Relaxed structures from a DFT study of the reaction HBr* → Br* + H* on Mo(110) precovered with 8.0 N per nm²

They can include metastable forms and reference structures, such as a clean host or a free molecule. Learned potentials proposed many of the starting structures, and made any amorphous part.

A slab (Mo64N9), relaxed in rev-vdW-DF2 with the first 32 atoms held:
73
Lattice="10.9074 0 0 -3.6358 10.2836 0 0 0 22.5" pbc="T T F"
Mo 0 0 6
Mo 2.727 0 6
Mo 5.454 0 6
Mo 8.181 0 6
Mo -0.909 2.571 6
Mo 1.818 2.571 6
Mo 4.545 2.571 6
Mo 7.272 2.571 6
Mo -1.818 5.142 6
Mo 0.909 5.142 6
Mo 3.636 5.142 6
Mo 6.363 5.142 6
Mo -2.727 7.713 6
Mo 0 7.713 6
Mo 2.727 7.713 6
Mo 5.454 7.713 6
Mo 0.909 1.285 8.226
Mo 3.636 1.285 8.226
Mo 6.363 1.285 8.226
Mo 9.089 1.285 8.226
Mo 0 3.856 8.226
Mo 2.727 3.856 8.226
Mo 5.454 3.856 8.226
Mo 8.181 3.856 8.226
Mo -0.909 6.427 8.226
Mo 1.818 6.427 8.226
Mo 4.545 6.427 8.226
Mo 7.272 6.427 8.226
Mo -1.818 8.998 8.226
Mo 0.909 8.998 8.226
Mo 3.636 8.998 8.226
Mo 6.363 8.998 8.226
Mo 0.016 0.003 10.422
Mo 2.721 0.004 10.442
Mo 1.826 2.611 10.445
Mo 4.5 2.566 10.406
Mo 0.933 5.14 10.393
Mo 6.364 5.131 10.404
Mo 4.574 10.253 10.428
Mo 5.44 0.017 10.483
Mo 7.254 2.562 10.494
Mo 9.965 2.558 10.452
Mo 3.634 5.132 10.502
Mo -2.708 7.73 10.464
Mo 0.017 7.718 10.527
Mo 2.769 7.72 10.469
Mo 5.478 7.686 10.456
Mo 9.086 5.138 10.556
Mo 6.369 1.237 12.521
Mo 0.871 1.299 12.583
Mo 8.998 1.239 12.701
Mo -0.261 3.643 12.719
Mo 5.205 3.672 12.681
Mo -0.616 6.331 12.699
Mo 4.766 6.36 12.677
Mo 2.062 6.62 12.73
Mo 7.534 6.573 12.719
Mo 3.677 9.036 12.711
Mo 0.948 9.102 12.739
Mo 3.506 1.327 12.808
Mo 7.87 3.91 12.772
Mo 2.42 3.954 12.759
Mo -1.789 9.03 12.789
Mo 6.349 9.002 12.76
N 0.901 5.115 13.418
N 6.354 5.117 13.433
N 0.138 0.012 13.754
N 9.195 2.864 13.778
N 3.789 2.984 13.797
N -1.931 7.308 13.766
N 5.089 7.945 13.772
N 2.3 8.181 13.831
N -0.388 10.004 13.847
